Relaxed structures: In0.25Ga0.75Sb/In0.5625Al0.4375As on GaSb(001)

Each layer is strained to the substrate's lattice, and an alloy is one quasirandom cell.

A superlattice of the two layers (Al11As24Ga17In20Sb24), relaxed in r2SCAN:
96
Lattice="8.6394 0 0 0 8.6394 0 0 0 35.9379" pbc="T T T"
Ga 8.579 4.332 0.746
In 8.578 8.62 0.712
Ga 4.376 4.331 0.785
Ga 4.388 8.627 0.791
Sb 2.146 4.317 2.186
Sb 2.234 0.004 2.256
Sb 6.486 4.327 2.398
Sb 6.415 8.635 2.473
In 2.16 2.181 3.95
In 2.161 6.46 3.943
Ga 6.464 2.18 3.976
Ga 6.464 6.461 3.96
Sb 4.394 2.168 5.607
Sb 8.553 2.159 5.596
Sb 4.409 6.47 5.581
Sb 8.538 6.478 5.569
Ga 4.361 4.333 7.107
Ga 8.589 4.333 7.111
Ga 4.364 8.624 7.114
Ga 8.589 8.624 7.113
Sb 2.167 4.395 8.564
Sb 2.157 8.55 8.584
Sb 6.463 4.32 8.685
Sb 6.477 8.639 8.707
In 2.172 2.164 10.221
Ga 6.46 2.173 10.216
Ga 2.179 6.459 10.204
Ga 6.466 6.465 10.214
Sb 8.63 6.407 11.714
Sb 8.532 2.233 11.803
Sb 4.338 6.476 11.778
Sb 4.421 2.155 11.862
Ga 4.37 4.334 13.35
Ga 8.58 4.342 13.354
Ga 4.386 8.617 13.352
In 8.586 8.615 13.411
Sb 2.158 4.32 14.779
Sb 2.283 0.001 14.894
Sb 6.469 4.336 14.979
Sb 6.365 8.629 15.093
In 2.207 2.198 16.569
Ga 6.431 2.193 16.577
In 2.209 6.444 16.567
Ga 6.431 6.451 16.574
Sb 8.552 2.137 18.128
Sb 8.544 6.501 18.107
Sb 4.419 6.375 18.249
Sb 4.407 2.264 18.269
In 8.592 4.332 19.821
Al 4.372 4.334 19.913
In 4.37 8.627 19.888
In 8.584 8.624 19.897
As 2.24 4.414 21.2
As 6.404 4.318 21.347
As 2.159 8.549 21.353
As 6.476 0.007 21.502
Al 2.172 6.431 22.647
In 2.171 2.212 22.7
Al 6.469 2.211 22.715
Al 6.469 6.434 22.692
As 0.007 6.366 23.95
As 4.314 6.377 23.969
As 4.43 2.26 24.105
As 8.53 2.268 24.084
Al 4.35 4.358 25.423
Al 8.609 4.357 25.419
In 4.353 8.598 25.435
In 8.602 8.598 25.434
As 2.16 4.326 26.663
As 6.48 4.441 26.778
As 2.165 0.008 26.875
As 6.469 8.537 26.991
In 2.179 2.23 28.284
In 6.466 2.227 28.293
In 2.178 6.424 28.278
Al 6.468 6.429 28.283
As 8.533 6.453 29.642
As 4.432 6.364 29.711
As 0.007 2.177 29.769
As 4.318 2.27 29.836
Al 4.35 4.358 31.176
In 8.607 4.359 31.231
In 4.353 8.597 31.18
In 8.605 8.593 31.19
As 2.285 4.445 32.556
As 6.348 4.327 32.652
As 2.163 8.52 32.661
As 6.475 8.637 32.758
In 2.207 2.196 33.979
Al 6.442 2.196 33.974
Al 2.205 6.446 34.01
Al 6.444 6.448 33.983
As 8.619 6.36 35.223
As 8.527 2.274 35.289
As 4.443 2.156 35.43
As 4.352 6.482 35.365
